Relaxed surfaces of SeS5Ga2Al2 (Pmc21)

Miller indices refer to the conventional cell with roughly a = 3.6 Å, b = 18.7 Å, c = 6.0 Å. A slab's termination, or an adsorbate's site, needn't be the most stable one. Unless it was free, the lattice is the bulk crystal's, which may come from another functional.

A (010) slab (4 Al, 4 Ga, 10 S and 2 Se atoms), relaxed in r2SCAN+rVV10:
20
Lattice="3.6508 0 0 0 5.9358 0 0 0 30.2456" pbc="T T F"
Se 0 0.067 7.008
S 1.825 2.745 8.002
Ga 1.825 4.963 8.1
Al 0 1.676 9.079
S 1.825 0.249 10.09
S 0 3.225 10.968
Al 1.825 4.632 11.993
Ga 0 2.009 12.959
S 0 5.719 13.078
S 1.825 3.029 13.867
S 1.825 0.061 16.378
S 0 2.751 17.168
Ga 0 4.977 17.287
Al 1.825 1.664 18.253
S 0 0.257 19.278
S 1.825 3.217 20.155
Al 0 4.644 21.167
Ga 1.825 1.995 22.145
S 1.825 5.713 22.243
Se 0 3.035 23.238

A (010) slab (8 Al, 8 Ga, 20 S and 4 Se atoms), relaxed in r2SCAN+rVV10 with the first 20 atoms held:
40
Lattice="3.6508 0 0 0 5.9358 0 0 0 48.843" pbc="T T F"
Se 0 0.09 16.269
S 1.825 2.728 17.27
Ga 1.825 4.961 17.384
Al 0 1.671 18.37
S 1.825 0.253 19.393
S 0 3.231 20.256
Al 1.825 4.629 21.294
Ga 0 2.006 22.262
S 0 5.702 22.405
S 1.825 3.043 23.192
S 1.825 0.075 25.651
S 0 2.734 26.438
Ga 0 4.974 26.581
Al 1.825 1.661 27.549
S 0 0.263 28.587
S 1.825 3.221 29.45
Al 0 4.639 30.473
Ga 1.825 1.993 31.459
S 1.825 5.696 31.573
Se 0 3.058 32.574
S 1.825 0.046 6.998
S 0 2.752 7.779
Ga 0 4.977 7.923
Al 1.825 1.665 8.863
S 0 0.263 9.901
S 1.825 3.213 10.774
Al 0 4.646 11.786
Ga 1.825 1.996 12.765
S 1.825 5.713 12.86
Se 0 3.043 13.853
Se 0 0.075 34.99
S 1.825 2.745 35.983
Ga 1.825 4.964 36.078
Al 0 1.678 37.057
S 1.825 0.245 38.069
S 0 3.231 38.942
Al 1.825 4.633 39.98
Ga 0 2.009 40.92
S 0 5.72 41.064
S 1.825 3.014 41.845
